Relaxed surfaces of LiNi3O4 (P-1)

Miller indices refer to the conventional cell with roughly a = 2.9 Å, b = 5.0 Å, c = 9.6 Å, alpha = 86.0°, beta = 82.3°, gamma = 89.2°. A slab's termination, or an adsorbate's site, needn't be the most stable one. Unless it was free, the lattice is the bulk crystal's, which may come from another functional.

A (012) slab (6 Li, 18 Ni and 24 O atoms, net moment 6.2 μB), relaxed in r2SCAN with the first 18 atoms held:
48
Lattice="2.9244 0 0 -1.5613 13.3 0 0 0 24.5299" pbc="T T F"
O 1.264 5.725 10.356
Li 0.006 4.094 10.602
O 1.479 2.67 10.848
Ni 0.014 1.263 11.042
O -0.07 13.09 11.123
Ni 1.394 11.687 11.47
O -0.06 10.251 11.808
Ni 1.402 8.801 11.935
O -0.058 7.317 12.064
Ni 1.396 5.907 12.369
O -0.132 4.457 12.585
Ni 1.486 3.014 12.772
O 0.115 1.686 13.026
Li 1.475 0.156 13.256
O 1.522 11.9 13.508
Ni -0.077 10.564 13.713
O 1.244 9.243 13.928
Li -0.014 7.613 14.174
Li 0.048 0.149 7.166
O -0.043 12.33 7.298
Ni 1.414 10.916 7.507
O -0.038 9.52 7.618
Ni 1.411 8.182 7.942
O -0.058 6.71 8.233
Ni 1.421 5.244 8.421
O -0.042 3.831 8.495
O -0.11 1.018 8.88
Ni 1.407 2.497 8.852
Ni -0.037 12.776 9.195
O 1.495 11.458 9.462
Li -0.066 9.912 9.674
O 1.535 8.368 9.949
Ni -0.061 7.039 10.142
O 1.41 6.203 14.366
Ni -0.034 4.83 14.649
O 1.458 3.341 14.677
Ni 0.022 1.897 15.028
O 1.514 0.474 15.251
O -0.082 10.775 15.614
Ni 1.403 12.339 15.586
Ni 1.393 9.382 15.914
O -0.069 7.987 16.26
Ni 1.403 6.593 16.354
O -0.058 5.325 16.582
Li 1.493 3.678 16.859
O 0.033 2.143 17.018
Ni 1.494 0.878 17.242
O 1.396 13 17.427

A (012) slab (6 Li, 18 Ni and 24 O atoms, net moment 6.3 μB), relaxed in r2SCAN with the first 18 atoms held:
48
Lattice="2.9244 0 0 -1.5613 13.3 0 0 0 24.524" pbc="T T F"
Li 1.475 0.156 10.35
O 1.522 11.9 10.602
Ni -0.077 10.564 10.807
O 1.244 9.243 11.021
Li -0.014 7.613 11.268
O 1.458 6.188 11.513
Ni -0.006 4.781 11.708
O 1.47 3.309 11.789
Ni 0.01 1.905 12.136
O 1.48 0.469 12.474
Ni 1.382 12.32 12.601
O -0.078 10.835 12.729
Ni 1.375 9.425 13.035
O -0.153 7.975 13.251
Ni 1.465 6.532 13.437
O 0.095 5.204 13.691
Li 1.454 3.674 13.922
O 0.138 2.119 14.174
O 1.421 8.151 7.123
Ni -0.045 6.976 7.309
O 1.412 5.725 7.562
Li -0.021 4.105 7.711
O 1.491 2.608 8.034
Ni 0.027 1.232 8.163
O -0.052 13.128 8.289
Ni 1.394 11.757 8.599
O -0.068 10.303 8.926
Ni 1.399 8.819 8.963
O -0.009 7.293 9.309
Ni 1.42 5.932 9.509
O -0.157 4.444 9.695
Ni 1.481 2.999 9.874
O 0.112 1.695 10.141
Ni 1.47 0.782 14.38
O 1.233 12.76 14.576
Li -0.048 11.119 14.83
O 1.395 9.719 15.032
Ni -0.059 8.338 15.283
O 1.442 6.78 15.522
Ni -0.002 5.314 15.676
O 1.482 3.953 16.035
Ni 0.009 2.572 16.118
O 1.474 1.055 16.294
Ni 1.382 12.918 16.567
O -0.086 11.587 16.938
Ni 1.393 10.17 17.003
Li 1.403 7.667 17.285
O -0.062 8.841 17.274

A (011) slab (6 Li, 18 Ni and 24 O atoms, net moment 7 μB), relaxed in r2SCAN with the first 18 atoms held:
48
Lattice="2.9244 0 0 -1.5405 10.4136 0 0 0 27.4494" pbc="T T F"
O 1.542 5.49 11.295
Li -0.066 7.038 11.592
O 1.499 8.554 11.9
Ni -0.055 9.889 12.117
O -0.132 0.895 12.437
Ni 1.396 2.331 12.731
O -0.058 3.76 12.928
Ni 1.402 5.198 13.316
O -0.06 6.604 13.694
Ni 1.394 8.068 13.869
O -0.07 9.506 14.025
Ni -0.006 0.503 14.454
O 1.458 1.891 14.754
Li -0.014 3.314 15.012
O 1.244 4.93 15.34
Ni -0.077 6.244 15.592
O 1.522 7.57 15.857
Li -0.086 9.118 16.154
Li -0.032 5.453 7.226
O 1.426 6.612 7.304
Ni -0.039 7.92 7.601
O 1.418 9.325 7.862
Ni 1.473 0.315 8.244
O -0.004 1.683 8.388
Ni 1.453 3.036 8.784
O -0.029 4.492 8.909
Ni 1.436 6.025 9.298
O -0.028 7.423 9.567
Ni 1.416 8.847 9.891
O -0.042 10.23 10.2
Li 0.013 1.25 10.445
O 1.362 2.881 10.758
Ni -0.016 4.187 10.99
O 0.065 0.266 16.491
Ni 1.452 1.574 16.685
O -0.131 2.961 16.976
Ni 1.385 4.417 17.303
O -0.072 5.84 17.482
Ni 1.398 7.3 17.865
O -0.051 8.721 18.125
Ni 1.394 10.123 18.508
O 1.424 1.28 18.585
Ni -0.052 2.623 18.98
O 1.398 3.888 19.226
Li -0.071 5.429 19.598
O 1.395 6.984 19.843
Ni -0.067 8.227 20.106
O 1.395 9.395 20.322

A (011) slab (6 Li, 18 Ni and 24 O atoms, net moment 6.1 μB), relaxed in r2SCAN with the first 18 atoms held:
48
Lattice="2.9244 0 0 -1.5405 10.4136 0 0 0 27.4181" pbc="T T F"
Li 0.006 1.234 11.264
O 1.264 2.851 11.592
Ni -0.056 4.165 11.844
O 1.542 5.49 12.109
Li -0.066 7.038 12.406
O 1.499 8.554 12.714
Ni -0.055 9.889 12.931
O -0.132 0.895 13.252
Ni 1.396 2.331 13.545
O -0.058 3.76 13.742
Ni 1.402 5.198 14.131
O -0.06 6.604 14.509
Ni 1.394 8.068 14.683
O -0.07 9.506 14.839
Ni -0.006 0.503 15.268
O 1.458 1.891 15.568
Li -0.014 3.314 15.826
O 1.244 4.93 16.154
O 1.433 0.986 7.137
Ni -0.03 2.164 7.34
O 1.431 3.406 7.591
Li -0.053 4.978 7.846
O 1.413 6.573 8.169
Ni -0.05 7.819 8.403
O 1.42 9.133 8.691
Ni 1.442 0.28 8.939
O -0.041 1.641 9.306
Ni 1.421 3.111 9.579
O -0.052 4.531 9.945
Ni 1.414 6.009 10.122
O -0.039 7.409 10.387
Ni 1.408 8.827 10.7
O -0.051 10.199 10.973
Ni -0.095 6.233 16.428
O 1.479 7.546 16.67
Li -0.094 9.122 16.968
O 0.066 0.191 17.259
Ni 1.452 1.526 17.492
O -0.132 2.941 17.809
Ni 1.369 4.383 18.116
O -0.09 5.881 18.442
Ni 1.372 7.369 18.648
O -0.079 8.677 19.061
Ni 1.367 10.071 19.189
O 1.432 1.108 19.407
Ni -0.057 2.518 19.793
O 1.385 3.857 20.096
Li -0.082 4.978 20.195
